Relaxed structures from a DFT study of a free-standing (001) film of 6 cation layers cut from θ (C2/m) Al2O3; indexed on a 11.8 × 2.9 × 5.6 Å cell, 2×1 cell, with 2 × (O replaced by NH) on each face per 34 Å² cell

They can include metastable forms, forms that only their symmetry keeps from distorting, and reference structures, such as a clean host or a free molecule. Many lattices were held, and may come from another functional. Learned potentials proposed many of the starting structures, and made any amorphous part.

A film (24 Al, 4 H, 4 N and 32 O atoms), relaxed in r2SCAN+rVV10:
64
Lattice="5.8074 0 0 1.4518 5.8857 0 0 0 30.9" pbc="T T F"
H 5.986 3.058 7.023
H 6.267 4.65 7.239
N 6.146 3.766 7.737
O 3.387 2.933 7.754
O 5.705 0.675 7.894
O 2.937 0.038 8.254
Al 4.139 1.343 8.255
Al 1.914 3.411 8.696
Al 1.282 0.36 8.889
Al 4.55 4.096 8.933
O 1.53 1.985 9.727
O 4.36 2.137 9.844
N 2.84 4.557 9.833
O 5.723 4.156 10.394
Al 5.783 2.389 11.04
Al 2.939 2.198 11.087
O 5.809 0.518 11.335
O 2.895 0.434 11.38
Al 2.874 5.358 11.549
Al 5.824 5.418 11.604
O 1.485 2.717 12.128
O 4.314 2.715 12.201
O 2.892 5.025 13.292
O 5.818 5.034 13.32
Al 1.455 2.278 13.844
Al 4.349 2.261 13.885
O 2.894 1.316 14.13
O 5.813 1.329 14.111
Al 1.457 5.369 14.438
Al 4.35 5.358 14.427
O 1.455 3.549 15.107
O 4.351 3.551 15.11
O 2.899 5.542 15.793
O 5.811 5.54 15.79
Al 2.897 3.723 16.462
Al 5.812 3.733 16.473
O 2.896 1.877 16.789
O 5.815 1.891 16.77
Al 4.361 0.945 17.015
Al 1.447 0.927 17.056
O 1.463 4.067 17.608
O 4.343 4.058 17.58
O 4.397 0.491 18.699
O 1.418 0.489 18.772
Al 4.337 3.675 19.297
Al 1.48 3.734 19.35
O 5.815 2.773 19.52
O 2.901 2.69 19.566
Al 5.772 1.009 19.813
Al 2.929 0.818 19.86
O 4.44 4.937 20.507
O 4.351 1.071 21.056
N 1.516 4.536 21.067
O 1.374 1.223 21.174
Al 1.622 2.847 22.012
Al 5.613 4.997 21.967
Al 2.441 5.682 22.204
Al 4.573 1.864 22.646
O 5.775 3.17 22.647
O 3.007 2.532 23.006
O 5.324 0.274 23.146
N 4.017 5.327 23.163
H 3.896 4.443 23.661
H 2.725 0.15 23.877
